Relaxed structures from a DFT study of interstitial H in amorphous In-Zn oxide (In:Zn = 1:3)

They can include metastable forms and reference structures, such as a clean host or a free molecule. Learned potentials proposed many of the starting structures, and made any amorphous part.

A periodic cell (In18O81Zn54), relaxed in r2SCAN:
153
Lattice="12.3963 0 0 0 12.3963 0 0 0 12.3963" pbc="T T T"
In 10.273 6.744 0.049
Zn 5.481 2.085 0.145
O 2.546 4.528 0.168
O 1.755 7.244 0.202
O 11.106 8.697 0.208
O 10.418 2.088 0.254
O 1.565 1.493 0.368
Zn 7.271 4.459 0.394
Zn 5.111 11.346 0.406
O 9.049 5.179 0.638
Zn 6.937 8.905 0.819
Zn 3.321 8.197 0.935
Zn 0.675 5.655 1.002
O 1.231 10.24 1.114
Zn 12.243 2.04 1.229
Zn 8.676 2.075 1.161
O 4.668 6.698 1.234
O 4.648 0.716 1.331
O 5.676 3.773 1.326
Zn 12.198 11.518 1.388
O 6.419 10.566 1.614
Zn 2.769 0.968 1.847
O 12.036 3.886 1.812
In 3.799 4.743 1.777
O 8.559 8.612 1.762
O 11.365 6.617 2.007
In 8.451 10.96 1.959
Zn 10.598 8.898 2.096
O 8.019 0.569 2.209
O 10.526 10.877 2.324
In 10.166 4.656 2.358
O 1.905 5.465 2.646
Zn 6.024 0.478 2.7
O 12.134 0.656 2.668
O 8.576 3.335 2.728
O 3.353 8.493 2.848
Zn 2.011 9.963 2.933
O 6.867 6.059 3.038
O 2.274 2.407 3.22
Zn 0.922 3.893 3.304
In 5.19 7.384 3.298
O 2.327 11.916 3.279
In 6.468 4.021 3.437
In 8.313 7.445 3.651
Zn 8.409 1.696 3.832
O 4.417 4.43 3.758
Zn 10.802 12.106 3.834
O 6.488 1.998 3.964
O 10.115 8.543 3.963
O 0.826 8.575 3.994
O 9.822 5.712 4.111
In 2.22 6.959 4.057
In 11.56 7.029 4.215
O 6.609 8.576 4.204
In 1.058 1.024 4.298
O 5.574 11.813 4.284
Zn 3.545 3.008 4.653
O 8.532 11.022 4.743
Zn 3.699 11.676 4.661
O 9.895 1.099 4.847
O 12.373 2.956 4.812
Zn 6.654 10.367 4.821
O 4.031 6.896 5.014
O 0.681 5.917 5.194
O 11.83 11.01 5.333
O 3.95 1.228 5.438
Zn 5.868 0.972 5.542
Zn 8.508 5.09 5.492
In 10.075 9.868 5.622
O 2.924 10.159 5.564
O 6.614 4.388 5.673
Zn 10.732 2.569 5.816
O 8.279 6.963 5.815
In 0.931 9.517 5.945
Zn 8.666 0.105 6.104
Zn 0.828 4.116 6.134
Zn 5.049 5.464 6.175
O 1.188 0.682 6.332
O 11.515 8.061 6.258
O 2.677 3.549 6.403
O 9.291 3.712 6.525
In 3.943 8.707 6.631
O 5.88 9.895 6.667
O 7.245 1.143 6.825
Zn 9.852 7.278 6.929
Zn 7.407 3.074 6.979
In 7.048 8.155 6.987
O 1.978 7.948 7.146
Zn 12.209 11.986 7.147
In 2.947 1.407 7.217
Zn 0.389 6.684 7.172
O 5.203 7.183 7.171
O 8.967 9.075 7.234
O 10 11.736 7.35
O 11.108 2.301 7.779
O 0.048 4.8 7.821
O 0.989 10.455 7.93
Zn 10.491 4.23 8.09
O 4.185 0 8.327
Zn 2.8 4.24 8.27
O 4.657 4.761 8.259
Zn 5.558 10.883 8.327
O 9.876 6.129 8.413
Zn 9.086 10.506 8.56
Zn 10.316 0.779 8.666
Zn 0.333 2.239 8.774
O 2.264 2.337 8.934
O 7.183 3.609 8.873
O 7.069 7.19 8.933
O 3.996 9.628 8.869
Zn 2.651 11.125 8.859
Zn 5.12 6.538 8.975
Zn 1.507 8.601 8.953
O 0.047 7.311 9.135
O 12.15 0.185 9.169
O 7.301 10.394 9.38
Zn 10.633 7.776 9.505
In 8.259 5.62 9.716
O 10.501 9.762 9.723
Zn 12.235 10.693 9.679
Zn 5.435 3.856 9.804
Zn 0.218 5.49 9.805
O 2.05 4.884 9.931
O 8.997 0.613 10.08
O 9.695 3.968 10.075
Zn 4.232 0.683 10.209
In 8.227 2.506 10.24
Zn 7.617 8.582 10.194
O 4.159 7.046 10.556
Zn 4.488 9.009 10.642
O 1.208 9.595 10.602
O 2.456 12.181 10.575
O 0.178 2.602 10.72
O 9.146 7.378 10.78
O 4.402 2.571 10.893
Zn 7.469 11.708 10.852
O 6.576 5.167 11.049
Zn 0.659 0.616 11.067
In 2.251 3.02 11.163
O 5.726 12.332 11.215
Zn 2.645 6.109 11.291
Zn 11.062 3.632 11.491
O 11.816 5.468 11.646
O 6.272 8.429 11.564
Zn 10.297 10.119 11.62
Zn 10.077 0.4 11.772
Zn 5.584 6.593 11.904
Zn 2.261 10.794 11.895
O 11.705 11.741 11.867
O 7.416 2.478 12.12
O 8.827 11.224 12.199
Zn 0.607 8.718 12.27
O 3.901 9.828 12.316
